Relaxed structures from a DFT study of these cases:
- an O vacancy with added F near the interface of amorphous SiO2 on amorphous InGaZnO4
- an O vacancy near the interface of amorphous SiO2 on amorphous InGaZnO4

They can include metastable forms and reference structures, such as a clean host or a free molecule. Learned potentials proposed many of the starting structures, and made any amorphous part.

A periodic cell (FGa20In20O149Si35Zn20, net moment 1 μB), relaxed in r2SCAN:
245
Lattice="11 0 0 0 11 0 0 0 26.3236" pbc="T T T"
Si 9.318 10.082 0.119
O 4.763 10.303 0.051
O 7.627 9.982 0.191
O 9.78 0.555 0.428
O 6.737 1.899 0.391
O 1.56 7.484 0.505
Zn 8.852 2.15 0.61
O 4.653 3.744 0.561
Zn 0.468 5.791 0.588
Ga 6.282 0.17 0.736
O 2.166 2.517 0.73
O 2.11 10.442 0.806
In 5.415 5.797 0.924
O 9.565 6.024 1
O 6.664 7.461 1.152
O 10.004 9.042 1.185
In 8.647 7.562 1.928
Ga 0.922 8.729 1.901
Zn 3.003 3.896 1.981
In 1.896 1.014 2.197
O 9.054 3.249 2.176
O 1.073 4.748 2.198
O 6.051 10.807 2.498
O 4.304 5.417 2.67
Zn 4.618 9.395 2.705
O 2.704 8.47 2.83
Ga 10.696 3.632 2.863
O 10.957 7.486 3.082
O 0.732 10.264 3.138
O 6.01 2.869 3.165
O 0.461 2.039 3.338
O 3.506 10.948 3.331
O 3.147 2.559 3.446
Zn 7.864 2.503 3.466
Zn 3.671 7.007 3.734
O 8.162 8.564 3.69
Ga 5.567 4.54 3.782
O 7.027 5.663 3.909
Zn 0.807 5.926 3.905
Zn 7.403 10.307 3.866
In 5.03 1.234 4.006
O 8.558 0.846 4.228
Ga 2.243 9.854 4.152
O 5.135 8.24 4.256
O 10.373 4.542 4.509
In 10.639 0.63 4.66
In 9.968 8.204 4.788
O 2.427 6.154 4.934
Zn 6.836 7.431 4.88
Ga 2.542 2.236 5.165
O 6.166 10.921 5.287
O 1.742 0.587 5.41
O 4.777 4.61 5.449
In 8.413 4.962 5.367
O 7.293 3.18 5.59
O 2.659 9.032 5.709
O 10.588 9.861 5.774
O 4.24 1.912 5.921
O 8.609 6.977 5.878
Zn 5.026 9.341 5.959
O 0.203 7.015 6.092
In 7.907 1.246 6.346
O 10.097 1.876 6.323
O 1.866 3.577 6.309
Zn 10.856 3.669 6.329
Ga 3.166 5.006 6.279
Ga 1.905 7.543 6.504
Ga 5.652 3.535 6.726
O 6.217 7.975 6.936
O 9.439 4.792 7.318
In 1.983 10.508 7.258
O 3.044 6.417 7.443
Ga 9.99 6.659 7.482
O 8.163 10.536 7.503
Ga 4.502 0.996 7.641
O 6.133 1.859 7.61
Zn 10.028 9.846 7.63
O 4.241 10.174 7.566
O 6.58 4.935 7.686
O 4.008 3.923 7.894
Ga 7.516 8.851 7.898
O 1.568 8.631 8.168
O 2.743 1.281 8.257
Zn 10.349 1.671 8.343
Zn 5.634 6.626 8.31
O 9.215 8.146 8.31
Ga 2.378 3.074 8.409
O 0.301 0.003 8.493
O 8.486 2.246 8.489
Ga 7.973 4.057 8.595
O 0.548 3.253 8.78
O 0.356 6.19 8.759
Ga 6.817 1.498 9.4
In 2.283 6.985 9.392
O 4.367 7.65 9.479
Ga 10.783 4.715 9.637
O 6.852 9.127 9.617
O 5.044 0.737 9.684
In 4.764 9.638 9.702
Zn 4.839 4.152 9.78
O 6.61 3.321 9.953
O 8.953 4.824 10
Zn 0.898 9.632 9.957
O 3.114 3.078 10.239
O 6.307 6.136 10.444
O 3.5 5.591 10.571
O 2.798 10.12 10.662
In 3.087 1.129 10.817
O 7.688 0.759 10.864
In 8.389 9.726 10.864
O 10.379 10.354 10.98
O 1.381 8.007 11.095
Ga 7.937 5.85 11.236
O 0.558 5.023 11.304
Ga 4.792 6.782 11.273
Zn 2.378 4.317 11.513
O 9.857 2.467 11.64
O 9.022 7.255 11.703
In 7.82 2.723 11.755
Ga 10.719 0.866 11.993
O 4.758 8.532 12.031
O 1.36 1.722 12.185
In 0.136 6.926 12.375
O 5.854 2.471 12.455
Zn 10.706 3.849 12.604
O 7.598 4.649 12.606
In 2.701 8.985 12.672
O 3.749 0.81 12.813
O 7.576 9.494 12.79
O 4.521 5.724 13.075
O 2.161 6.918 13.421
Si 5.122 1.407 13.451
O 2.374 4.23 13.473
Zn 8.499 7.913 13.518
Ga 5.766 9.183 13.522
O 9.965 0.081 13.552
Zn 7.97 0.202 13.703
O 10.31 5.4 13.694
O 6.013 0.118 13.836
In 5.857 4.195 13.799
O 10.383 8.38 13.774
O 1.373 10.118 13.786
Si 3.081 5.678 13.91
In 2.406 2.093 14.027
O 8.172 2.108 14.114
Si 10.858 9.859 14.237
O 6.638 7.692 14.331
F 10.762 2.646 14.355
O 4.096 9.201 14.504
O 4.591 2.474 14.566
Si 9.315 2.53 15.152
Si 9.771 5.444 15.217
O 8.632 6.603 15.378
O 6.352 5.204 15.458
O 3.403 5.665 15.498
Si 6.974 6.655 15.552
O 9.105 4.032 15.658
O 10.404 10.007 15.808
O 1.925 1.937 15.953
Si 4.034 9.632 16.078
O 0.035 5.712 16.164
O 9.669 1.52 16.335
O 5.367 10.495 16.355
O 2.73 10.485 16.482
O 7.889 10.71 16.526
Si 9.488 10.951 16.74
O 4.368 3.714 16.991
Si 3.579 5.107 17.015
O 6.601 7.333 16.968
Si 2.405 0.955 17.121
O 4.149 8.369 17.069
Si 6.495 0.155 17.267
O 6.257 1.764 17.304
O 2.086 4.936 17.641
Si 0.573 5.509 17.662
Si 5.241 7.464 17.845
Si 4.92 2.508 17.894
O 3.732 1.415 17.955
O 4.465 6.058 17.99
O 1.236 0.861 18.228
O 0.552 6.993 18.312
O 9.889 10.716 18.277
O 10.591 4.525 18.497
O 6.461 10.601 18.785
Si 10.908 0.678 19.102
O 10.079 2.051 19.311
O 5.756 8.094 19.255
O 5.327 3.076 19.361
O 2.598 8.087 19.616
Si 10.351 3.563 19.778
Si 1.147 7.377 19.75
Si 5.87 9.596 19.901
O 4.341 9.938 20.328
O 3.136 4.026 20.421
O 0.299 0.037 20.521
O 0.168 8.404 20.524
Si 4.716 3.833 20.641
O 1.326 6.019 20.593
O 0.678 3.496 20.685
O 9.127 4.11 20.706
O 5.307 5.332 20.852
Si 3.341 8.799 20.876
Si 1.787 4.566 21.102
O 6.727 9.721 21.254
Si 0.628 9.714 21.376
O 4.078 7.624 21.729
O 2.201 9.552 21.738
O 4.979 2.97 21.98
Si 5.046 6.372 22.067
Si 8.833 3.953 22.293
O 6.503 6.938 22.42
O 7.547 3.018 22.531
O 1.941 4.692 22.694
O 6.088 0.805 22.843
O 8.92 8.022 22.847
O 10.854 9.797 22.767
Si 6.767 10.337 22.774
Si 6.114 2.404 22.981
O 10.171 3.405 23.009
O 8.554 5.394 23.035
O 8.351 10.586 23.074
Si 7.87 6.87 23.236
O 4.397 5.529 23.317
Si 9.442 9.457 23.427
O 6.11 9.345 23.842
Si 2.941 5.052 23.898
O 5.764 2.858 24.499
Si 10.585 3.43 24.584
O 2.386 6.355 24.699
O 0.756 2.344 24.818
O 2.984 3.697 24.796
O 7.594 6.921 24.84
O 9.678 9.406 25.012
O 3.008 0.927 25.126
O 2.845 9.089 25.071
O 10.925 4.923 25.17
O 9.152 3.161 25.333
Si 2.261 2.369 25.438
In 8.72 5.259 25.648
Si 2.765 7.577 25.702
In 6.2 8.455 25.658
Si 3.163 10.477 25.896
Si 5.949 3.206 26.072
O 4.317 7.28 26.182
O 6.876 4.549 26.273

A periodic cell (FGa20In20O149Si35Zn20, charge +1), relaxed in r2SCAN:
245
Lattice="11 0 0 0 11 0 0 0 26.3236" pbc="T T T"
Si 9.316 10.091 0.119
O 4.74 10.288 0.102
O 7.623 9.974 0.198
O 6.723 1.895 0.403
O 9.764 0.56 0.463
O 1.563 7.475 0.517
Zn 8.84 2.159 0.61
O 4.647 3.751 0.572
Zn 0.459 5.791 0.582
Ga 6.28 0.163 0.738
O 2.164 2.505 0.74
O 2.08 10.416 0.82
In 5.417 5.797 0.92
O 9.554 6.028 0.999
O 6.649 7.473 1.165
O 10.011 9.048 1.18
In 8.642 7.58 1.9
Ga 0.937 8.747 1.881
Zn 3.018 3.886 1.972
In 1.899 1.01 2.202
O 9.069 3.245 2.188
O 1.083 4.745 2.196
O 6.065 10.807 2.508
O 4.326 5.418 2.68
Zn 4.627 9.396 2.687
O 2.731 8.472 2.829
Ga 10.71 3.63 2.867
O 10.985 7.497 3.078
O 6.028 2.862 3.18
O 0.744 10.263 3.153
O 3.515 10.95 3.332
O 0.483 2.045 3.358
Zn 7.881 2.494 3.466
O 3.169 2.562 3.454
Zn 3.691 7.008 3.735
O 8.176 8.562 3.68
Ga 5.578 4.532 3.788
O 7.039 5.653 3.922
Zn 0.832 5.933 3.882
Zn 7.418 10.305 3.868
In 5.045 1.225 4.008
Ga 2.262 9.845 4.149
O 8.571 0.844 4.241
O 5.154 8.245 4.257
O 10.386 4.552 4.508
In 10.656 0.629 4.664
In 9.985 8.201 4.774
O 2.442 6.154 4.931
Zn 6.851 7.428 4.869
Ga 2.567 2.231 5.168
O 6.184 10.918 5.296
O 1.761 0.588 5.422
In 8.427 4.962 5.372
O 4.793 4.604 5.455
O 7.31 3.181 5.602
O 2.677 9.032 5.712
O 10.58 9.86 5.769
O 4.268 1.904 5.928
O 8.623 6.981 5.87
Zn 5.044 9.335 5.96
O 0.214 7.027 6.091
O 10.113 1.892 6.312
O 1.888 3.571 6.308
Zn 10.882 3.683 6.318
Ga 3.182 5.004 6.277
In 7.925 1.253 6.354
Ga 1.917 7.542 6.5
Ga 5.671 3.537 6.737
O 6.236 7.97 6.938
O 9.458 4.793 7.306
In 2.028 10.511 7.257
O 3.036 6.408 7.441
Ga 10.007 6.66 7.482
O 8.193 10.544 7.506
Ga 4.547 0.992 7.646
O 6.166 1.866 7.637
Zn 10.061 9.85 7.635
O 4.271 10.173 7.572
O 6.603 4.937 7.69
O 4.028 3.918 7.896
Ga 7.539 8.86 7.873
O 1.59 8.64 8.172
O 2.793 1.276 8.275
Zn 10.383 1.682 8.312
O 9.231 8.153 8.301
Ga 2.404 3.066 8.415
Zn 5.686 6.637 8.354
O 0.342 0.02 8.47
O 8.523 2.245 8.498
Ga 7.995 4.057 8.599
O 0.574 3.259 8.771
O 0.365 6.189 8.754
Ga 6.877 1.493 9.446
In 2.292 6.973 9.386
O 4.366 7.653 9.475
Ga 10.796 4.711 9.648
O 6.862 9.119 9.59
O 5.104 0.713 9.71
In 4.781 9.625 9.714
Zn 4.873 4.132 9.781
O 6.652 3.328 9.948
Zn 0.937 9.641 9.943
O 8.963 4.874 9.978
O 3.139 3.07 10.239
O 6.316 6.16 10.421
O 3.531 5.576 10.524
O 2.831 10.128 10.7
In 3.156 1.136 10.825
O 7.787 0.766 10.912
In 8.39 9.639 10.859
O 10.346 10.327 10.875
O 1.397 8.021 11.088
Ga 7.939 5.865 11.233
O 0.618 5.047 11.268
Ga 4.793 6.758 11.286
Zn 2.469 4.316 11.537
O 9.871 2.599 11.641
O 9.014 7.291 11.68
Ga 10.567 0.905 11.798
In 7.813 2.785 11.81
O 4.766 8.515 12.026
O 1.285 1.585 12.057
In 0.138 6.911 12.34
O 5.79 2.479 12.354
O 7.533 4.712 12.617
Zn 10.983 3.83 12.668
In 2.707 8.946 12.677
O 7.589 9.462 12.775
O 3.723 0.894 12.878
O 4.454 5.708 13.053
O 9.953 0.118 13.435
O 2.237 4.266 13.44
O 2.131 6.963 13.434
Si 5.141 1.479 13.474
Zn 8.513 7.905 13.539
Ga 5.76 9.202 13.513
Zn 7.938 0.227 13.57
O 5.996 0.117 13.723
O 10.307 5.414 13.655
O 10.428 8.433 13.695
In 5.816 4.211 13.848
O 1.374 10.235 13.817
Si 3.002 5.659 13.897
In 2.029 1.385 13.996
O 8.161 2.115 14.049
Si 10.81 9.919 14.177
F 10.757 2.612 14.358
O 6.611 7.746 14.361
O 4.056 9.242 14.478
O 4.879 2.496 14.678
Si 9.273 2.547 15.114
Si 9.761 5.463 15.176
O 8.632 6.646 15.315
O 6.344 5.26 15.474
O 3.37 5.656 15.475
O 9.069 4.056 15.589
Si 6.968 6.701 15.566
O 10.344 10.068 15.731
O 1.977 1.906 15.897
Si 4.032 9.65 16.067
O 0.002 5.71 16.154
O 9.603 1.548 16.31
O 5.342 10.557 16.297
O 2.709 10.479 16.481
O 7.853 10.705 16.535
Si 9.441 10.977 16.719
O 4.35 3.726 17.004
Si 3.554 5.112 16.997
O 6.631 7.359 17
O 4.186 8.395 17.05
Si 2.415 0.96 17.125
Si 6.461 0.168 17.263
O 6.262 1.777 17.337
O 2.061 4.94 17.627
Si 0.546 5.504 17.654
Si 5.247 7.468 17.849
Si 4.918 2.526 17.896
O 3.734 1.419 17.951
O 4.443 6.077 17.958
O 1.221 0.915 18.201
O 9.9 10.725 18.232
O 0.52 6.985 18.31
O 10.569 4.512 18.487
O 6.398 10.576 18.765
Si 10.9 0.69 19.082
O 10.051 2.047 19.31
O 5.725 8.08 19.278
O 5.309 3.083 19.371
O 2.566 8.071 19.62
Si 10.332 3.56 19.776
Si 1.111 7.366 19.752
Si 5.829 9.59 19.906
O 4.299 9.929 20.332
O 3.117 4.039 20.427
O 0.306 0.027 20.483
O 0.131 8.397 20.519
Si 4.698 3.841 20.647
O 1.283 6.011 20.602
O 0.661 3.486 20.681
O 9.114 4.113 20.712
O 5.293 5.338 20.857
Si 3.307 8.784 20.881
Si 1.762 4.562 21.105
O 6.687 9.735 21.258
Si 0.6 9.711 21.36
O 4.05 7.619 21.741
O 2.165 9.531 21.747
O 4.96 2.984 21.991
Si 5.025 6.373 22.073
Si 8.819 3.952 22.297
O 6.481 6.943 22.437
O 7.534 3.018 22.539
O 1.92 4.682 22.701
O 10.811 9.828 22.74
Si 6.726 10.344 22.781
O 6.053 0.814 22.859
O 8.9 8.026 22.862
Si 6.095 2.413 22.985
O 10.16 3.406 23.015
O 8.538 5.393 23.053
O 8.307 10.588 23.091
Si 7.853 6.87 23.242
O 4.381 5.524 23.324
Si 9.416 9.471 23.423
Si 2.928 5.036 23.898
O 6.063 9.358 23.855
O 5.756 2.87 24.509
Si 10.575 3.423 24.587
O 2.376 6.332 24.719
O 0.74 2.333 24.835
O 2.974 3.68 24.801
O 7.578 6.922 24.851
O 9.679 9.432 25.008
O 2.993 0.908 25.149
O 2.839 9.075 25.082
O 10.913 4.915 25.18
O 9.137 3.16 25.335
Si 2.249 2.356 25.443
In 8.714 5.259 25.637
Si 2.762 7.56 25.705
In 6.189 8.451 25.653
Si 3.146 10.458 25.913
Si 5.943 3.207 26.08
O 4.316 7.27 26.186
O 6.878 4.543 26.3

A periodic cell (FGa20In20O149Si35Zn20, charge +1), relaxed in r2SCAN:
245
Lattice="11 0 0 0 11 0 0 0 26.3236" pbc="T T T"
Si 9.322 10.086 0.126
O 4.754 10.283 0.084
O 7.63 9.969 0.207
O 6.731 1.889 0.404
O 9.774 0.553 0.471
O 1.565 7.471 0.515
Zn 8.847 2.152 0.609
O 4.656 3.742 0.571
Zn 0.46 5.786 0.588
Ga 6.282 0.158 0.74
O 2.171 2.504 0.74
O 2.096 10.417 0.818
In 5.417 5.789 0.914
O 9.553 6.022 0.997
O 6.646 7.465 1.162
O 10.014 9.038 1.184
In 8.636 7.573 1.895
Ga 0.935 8.734 1.886
Zn 3.013 3.883 1.975
In 1.893 1.005 2.199
O 9.062 3.24 2.188
O 1.076 4.739 2.202
O 6.053 10.801 2.508
O 4.318 5.414 2.675
Zn 4.619 9.391 2.699
O 2.728 8.467 2.833
Ga 10.703 3.624 2.87
O 10.983 7.485 3.079
O 0.738 10.256 3.147
O 6.015 2.856 3.18
O 3.506 10.946 3.338
O 0.476 2.037 3.358
Zn 7.869 2.489 3.46
O 3.156 2.557 3.454
Zn 3.684 7.001 3.739
O 8.169 8.558 3.673
Ga 5.567 4.528 3.786
O 7.028 5.648 3.918
Zn 0.822 5.921 3.894
Zn 7.409 10.3 3.865
In 5.032 1.222 4.013
O 8.56 0.841 4.237
Ga 2.25 9.843 4.153
O 5.146 8.239 4.27
O 10.377 4.538 4.514
In 10.643 0.624 4.663
In 9.975 8.193 4.768
O 2.435 6.147 4.934
Zn 6.846 7.426 4.87
Ga 2.544 2.224 5.165
O 6.178 10.916 5.294
O 1.742 0.578 5.423
In 8.418 4.954 5.367
O 4.78 4.599 5.453
O 7.298 3.179 5.601
O 2.656 9.025 5.713
O 10.558 9.854 5.764
O 4.241 1.898 5.926
O 8.61 6.972 5.859
Zn 5.041 9.333 5.97
O 0.202 7.014 6.084
O 10.1 1.873 6.324
O 1.871 3.568 6.309
Zn 10.861 3.665 6.333
Ga 3.17 4.999 6.281
In 7.913 1.245 6.35
Ga 1.903 7.535 6.503
Ga 5.657 3.534 6.732
O 6.231 7.975 6.959
O 9.441 4.793 7.311
In 1.995 10.499 7.264
O 3.029 6.404 7.446
Ga 9.995 6.656 7.475
O 8.167 10.544 7.52
Ga 4.506 0.989 7.646
O 6.136 1.858 7.613
Zn 10.033 9.842 7.625
O 4.247 10.167 7.569
O 6.583 4.934 7.692
O 4.01 3.915 7.895
Ga 7.523 8.86 7.915
O 1.563 8.627 8.165
O 2.746 1.274 8.259
Zn 10.35 1.665 8.343
Zn 5.668 6.63 8.346
O 9.22 8.142 8.296
Ga 2.379 3.066 8.404
O 8.49 2.248 8.486
O 0.304 10.999 8.487
Ga 7.972 4.054 8.601
O 0.549 3.255 8.77
O 0.359 6.187 8.751
Ga 6.82 1.499 9.401
In 2.284 6.987 9.391
O 4.367 7.652 9.48
Ga 10.783 4.717 9.633
O 6.863 9.125 9.635
O 5.046 0.729 9.682
In 4.769 9.634 9.72
Zn 4.836 4.138 9.784
O 6.61 3.319 9.953
O 8.954 4.838 9.989
Zn 0.891 9.629 9.96
O 3.108 3.072 10.235
O 6.306 6.142 10.437
O 3.5 5.584 10.558
O 2.794 10.118 10.654
In 3.078 1.126 10.819
O 7.685 0.756 10.857
In 8.38 9.73 10.906
O 10.368 10.36 10.97
O 1.379 8.005 11.088
Ga 7.936 5.848 11.236
O 0.555 5.024 11.297
Ga 4.787 6.773 11.281
Zn 2.375 4.316 11.509
O 9.851 2.47 11.629
O 9.011 7.262 11.701
In 7.813 2.703 11.78
Ga 10.706 0.867 11.997
O 4.757 8.533 12.024
O 1.353 1.714 12.172
O 5.84 2.471 12.447
In 0.136 6.928 12.375
Zn 10.689 3.857 12.6
O 7.591 4.643 12.597
In 2.702 8.984 12.681
O 3.738 0.807 12.807
O 7.58 9.491 12.824
O 4.517 5.72 13.059
Si 5.111 1.405 13.446
O 2.163 6.915 13.407
O 9.952 0.076 13.546
O 2.372 4.226 13.462
Zn 8.498 7.896 13.535
Ga 5.759 9.175 13.531
O 10.307 5.409 13.689
O 6.001 0.116 13.825
Zn 7.959 0.184 13.79
In 5.85 4.189 13.804
O 10.384 8.379 13.765
O 1.364 10.125 13.767
Si 3.078 5.673 13.904
In 2.394 2.09 14.026
O 8.168 2.109 14.11
Si 10.853 9.86 14.232
F 10.756 2.649 14.339
O 6.615 7.671 14.319
O 4.085 9.197 14.499
O 4.581 2.474 14.558
Si 9.312 2.537 15.149
Si 9.768 5.452 15.216
O 8.623 6.609 15.36
O 6.353 5.191 15.457
O 3.407 5.656 15.487
Si 6.962 6.648 15.55
O 9.1 4.039 15.647
O 10.402 10.011 15.801
O 1.909 1.934 15.945
Si 4.026 9.63 16.079
O 0.027 5.719 16.165
O 9.671 1.524 16.326
O 5.365 10.489 16.34
O 2.722 10.487 16.469
O 7.884 10.722 16.49
Si 9.485 10.956 16.735
O 4.364 3.708 16.985
Si 3.573 5.101 17.011
O 6.591 7.332 16.96
Si 2.393 0.954 17.117
O 4.143 8.369 17.068
Si 6.49 0.15 17.258
O 6.246 1.757 17.302
O 2.079 4.929 17.627
Si 0.568 5.508 17.664
Si 5.234 7.46 17.845
O 3.719 1.413 17.949
Si 4.911 2.504 17.895
O 4.458 6.054 17.982
O 1.217 0.858 18.216
O 0.554 6.989 18.318
O 9.869 10.721 18.272
O 10.585 4.522 18.496
O 6.471 10.581 18.77
Si 10.894 0.679 19.102
O 10.066 2.053 19.313
O 5.755 8.085 19.254
O 5.318 3.072 19.361
O 2.6 8.078 19.622
Si 10.345 3.564 19.781
Si 1.147 7.371 19.757
Si 5.872 9.589 19.895
O 4.342 9.936 20.317
O 3.131 4.021 20.424
O 0.29 0.033 20.515
O 0.169 8.4 20.528
Si 4.712 3.832 20.642
O 1.323 6.013 20.603
O 0.672 3.491 20.686
O 9.127 4.117 20.717
O 5.299 5.333 20.852
Si 3.342 8.8 20.876
Si 1.782 4.558 21.105
O 6.723 9.719 21.253
Si 0.627 9.715 21.373
O 4.081 7.632 21.737
O 2.202 9.559 21.734
O 4.98 2.975 21.985
Si 5.041 6.372 22.068
Si 8.835 3.952 22.302
O 6.503 6.93 22.428
O 7.548 3.019 22.543
O 1.938 4.675 22.701
O 6.084 0.806 22.847
O 10.854 9.799 22.766
Si 6.762 10.338 22.772
O 8.92 8.02 22.865
Si 6.113 2.404 22.982
O 10.174 3.402 23.017
O 8.556 5.39 23.064
O 8.345 10.585 23.076
Si 7.868 6.869 23.245
O 4.393 5.527 23.32
Si 9.443 9.462 23.427
O 6.102 9.352 23.848
Si 2.942 5.037 23.898
O 5.765 2.854 24.506
Si 10.587 3.418 24.589
O 2.382 6.333 24.713
O 0.754 2.33 24.833
O 2.987 3.682 24.803
O 7.585 6.921 24.852
O 9.684 9.428 25.015
O 3.006 0.909 25.146
O 2.843 9.073 25.08
O 10.923 4.91 25.184
O 9.149 3.152 25.335
Si 2.262 2.357 25.442
In 8.72 5.252 25.632
Si 2.765 7.559 25.703
In 6.194 8.449 25.651
Si 3.156 10.458 25.908
Si 5.95 3.199 26.076
O 4.319 7.268 26.184
O 6.882 4.538 26.289

A periodic cell (FGa20In20O149Si35Zn20, charge +1), relaxed in HSE06:
245
Lattice="11 0 0 0 11 0 0 0 26.3236" pbc="T T T"
O 4.761 10.311 0.026
Si 9.314 10.084 0.098
O 7.625 9.968 0.198
O 9.765 0.552 0.413
O 6.722 1.897 0.407
O 1.57 7.49 0.518
Zn 8.851 2.154 0.566
O 4.657 3.756 0.56
Zn 0.442 5.812 0.582
Ga 6.273 0.16 0.72
O 2.175 2.498 0.729
O 2.134 10.437 0.818
In 5.403 5.795 0.902
O 9.534 6.051 0.989
O 6.65 7.455 1.117
O 10.008 9.052 1.169
In 8.619 7.61 1.853
Ga 0.943 8.739 1.895
Zn 3.008 3.877 1.969
In 1.903 1.006 2.195
O 9.074 3.226 2.161
O 1.06 4.738 2.189
O 6.035 10.798 2.487
O 4.327 5.418 2.67
Zn 4.605 9.402 2.73
O 2.731 8.477 2.845
Ga 10.703 3.614 2.858
O 10.995 7.498 3.079
O 0.747 10.266 3.124
O 6.001 2.846 3.207
O 0.466 2.024 3.336
Zn 7.86 2.49 3.415
O 3.135 2.551 3.448
O 3.497 10.954 3.366
O 8.165 8.563 3.637
Zn 3.675 7.002 3.748
Ga 5.552 4.521 3.793
Zn 7.41 10.315 3.841
O 7.016 5.624 3.92
Zn 0.818 5.917 3.878
In 5.024 1.218 4.02
O 8.55 0.861 4.226
Ga 2.232 9.852 4.162
O 5.143 8.236 4.285
O 10.366 4.529 4.499
In 10.628 0.634 4.648
In 9.957 8.177 4.745
Zn 6.85 7.418 4.832
O 2.422 6.145 4.939
Ga 2.53 2.21 5.159
In 8.422 4.957 5.349
O 6.182 10.922 5.277
O 1.711 0.574 5.424
O 4.761 4.59 5.458
O 7.294 3.203 5.623
O 2.615 9.029 5.72
O 10.509 9.856 5.703
O 8.596 6.968 5.817
O 4.217 1.875 5.907
Zn 5.072 9.34 5.981
O 0.184 7.034 6.088
In 7.902 1.266 6.334
O 10.082 1.877 6.309
O 1.86 3.56 6.291
Zn 10.85 3.667 6.326
Ga 3.15 4.993 6.283
Ga 1.884 7.535 6.511
Ga 5.661 3.561 6.741
O 6.245 8 6.991
O 9.427 4.815 7.298
In 1.99 10.5 7.265
O 2.983 6.389 7.453
Ga 9.992 6.663 7.476
O 8.169 10.572 7.497
Ga 4.487 1.003 7.629
O 6.112 1.875 7.601
Zn 10.029 9.849 7.571
O 4.241 10.18 7.56
O 6.564 4.942 7.721
O 3.984 3.901 7.886
Ga 7.531 8.901 7.924
O 2.731 1.27 8.24
O 1.571 8.635 8.177
Zn 10.332 1.665 8.328
O 9.215 8.156 8.261
Ga 2.36 3.052 8.401
Zn 5.713 6.666 8.385
O 8.469 2.265 8.473
O 0.289 10.991 8.464
Ga 7.969 4.066 8.593
O 0.534 3.267 8.753
O 0.348 6.201 8.763
Ga 6.79 1.534 9.387
In 2.285 6.999 9.394
O 4.36 7.672 9.492
Ga 10.784 4.724 9.635
O 6.865 9.186 9.637
O 5.028 0.74 9.671
In 4.753 9.653 9.692
Zn 4.808 4.122 9.763
O 6.594 3.338 9.956
O 8.955 4.83 9.983
Zn 0.881 9.634 9.97
O 3.08 3.059 10.23
O 6.337 6.206 10.444
O 3.521 5.588 10.547
O 2.799 10.13 10.666
O 7.669 0.806 10.833
In 3.083 1.128 10.846
In 8.355 9.82 10.911
O 10.352 10.392 10.966
O 1.383 7.999 11.101
Ga 7.951 5.846 11.236
O 0.555 5.016 11.3
Ga 4.797 6.782 11.279
Zn 2.384 4.333 11.502
O 9.852 2.46 11.668
O 9.045 7.221 11.728
In 7.822 2.715 11.771
Ga 10.718 0.866 12.033
O 4.747 8.521 12.051
O 1.364 1.702 12.208
In 0.14 6.919 12.387
O 5.873 2.479 12.469
Zn 10.706 3.85 12.618
O 7.591 4.638 12.583
In 2.704 8.959 12.69
O 3.76 0.849 12.817
O 7.584 9.505 12.815
O 4.53 5.71 13.057
O 2.18 6.9 13.405
Si 5.137 1.42 13.46
O 2.396 4.222 13.457
Zn 8.508 7.906 13.52
Ga 5.764 9.177 13.536
O 9.964 0.053 13.562
O 10.33 5.397 13.711
O 6.008 0.118 13.828
Zn 7.969 0.179 13.845
In 5.871 4.199 13.806
O 10.395 8.367 13.78
O 1.372 10.091 13.773
Si 3.098 5.666 13.905
In 2.431 2.11 14.039
O 8.188 2.102 14.142
Si 10.865 9.841 14.248
O 6.649 7.698 14.342
F 10.764 2.645 14.367
O 4.102 9.207 14.511
O 4.611 2.492 14.565
Si 9.327 2.534 15.175
Si 9.784 5.447 15.232
O 6.369 5.21 15.443
O 8.642 6.601 15.368
O 3.42 5.644 15.486
Si 6.989 6.656 15.557
O 9.118 4.036 15.669
O 10.406 10.001 15.813
O 1.941 1.911 15.944
Si 4.051 9.635 16.087
O 0.037 5.723 16.18
O 9.691 1.517 16.345
O 5.381 10.507 16.346
O 2.745 10.476 16.492
O 7.897 10.735 16.504
Si 9.5 10.952 16.749
O 4.373 3.712 17.003
Si 3.587 5.106 17.013
O 6.624 7.321 16.975
Si 2.412 0.944 17.126
O 4.185 8.373 17.067
Si 6.502 0.16 17.271
O 6.255 1.763 17.327
O 2.094 4.948 17.629
Si 0.581 5.513 17.674
Si 5.264 7.459 17.847
Si 4.916 2.507 17.91
O 3.729 1.416 17.958
O 4.475 6.062 17.974
O 1.235 0.845 18.219
O 0.555 6.991 18.329
O 9.887 10.714 18.282
O 10.606 4.519 18.5
O 6.481 10.579 18.774
Si 10.915 0.671 19.106
O 10.095 2.047 19.31
O 5.775 8.086 19.256
O 5.314 3.071 19.376
O 2.599 8.09 19.621
Si 10.354 3.559 19.778
Si 1.155 7.373 19.763
Si 5.881 9.588 19.896
O 4.352 9.93 20.315
O 0.306 0.027 20.519
O 3.127 3.998 20.456
O 0.18 8.395 20.542
O 1.347 6.014 20.596
O 0.667 3.502 20.699
Si 4.708 3.823 20.658
O 9.12 4.097 20.695
O 5.284 5.327 20.858
Si 3.347 8.803 20.873
Si 1.781 4.561 21.116
O 6.73 9.731 21.249
Si 0.639 9.711 21.378
O 4.079 7.632 21.729
O 2.213 9.562 21.736
O 4.992 2.968 21.994
Si 5.032 6.372 22.065
Si 8.833 3.953 22.281
O 6.492 6.928 22.421
O 7.556 3.015 22.538
O 1.922 4.699 22.709
O 8.914 8.021 22.837
O 10.863 9.791 22.768
Si 6.779 10.341 22.765
O 6.101 0.806 22.859
Si 6.127 2.402 22.986
O 10.172 3.417 23.004
O 8.552 5.396 23.014
O 8.361 10.586 23.058
Si 7.868 6.865 23.216
O 4.377 5.538 23.317
Si 9.445 9.453 23.41
O 6.129 9.35 23.836
Si 2.931 5.05 23.901
O 5.781 2.858 24.507
Si 10.576 3.453 24.574
O 2.382 6.341 24.726
O 0.739 2.367 24.837
O 2.977 3.693 24.799
O 7.594 6.912 24.822
O 9.664 9.402 24.998
O 2.979 0.919 25.118
O 2.837 9.085 25.074
O 10.897 4.942 25.172
O 9.139 3.188 25.317
Si 2.249 2.367 25.433
In 8.707 5.27 25.636
In 6.199 8.446 25.625
Si 2.764 7.576 25.703
Si 3.16 10.476 25.886
Si 5.952 3.208 26.075
O 4.317 7.282 26.178
O 6.876 4.549 26.292
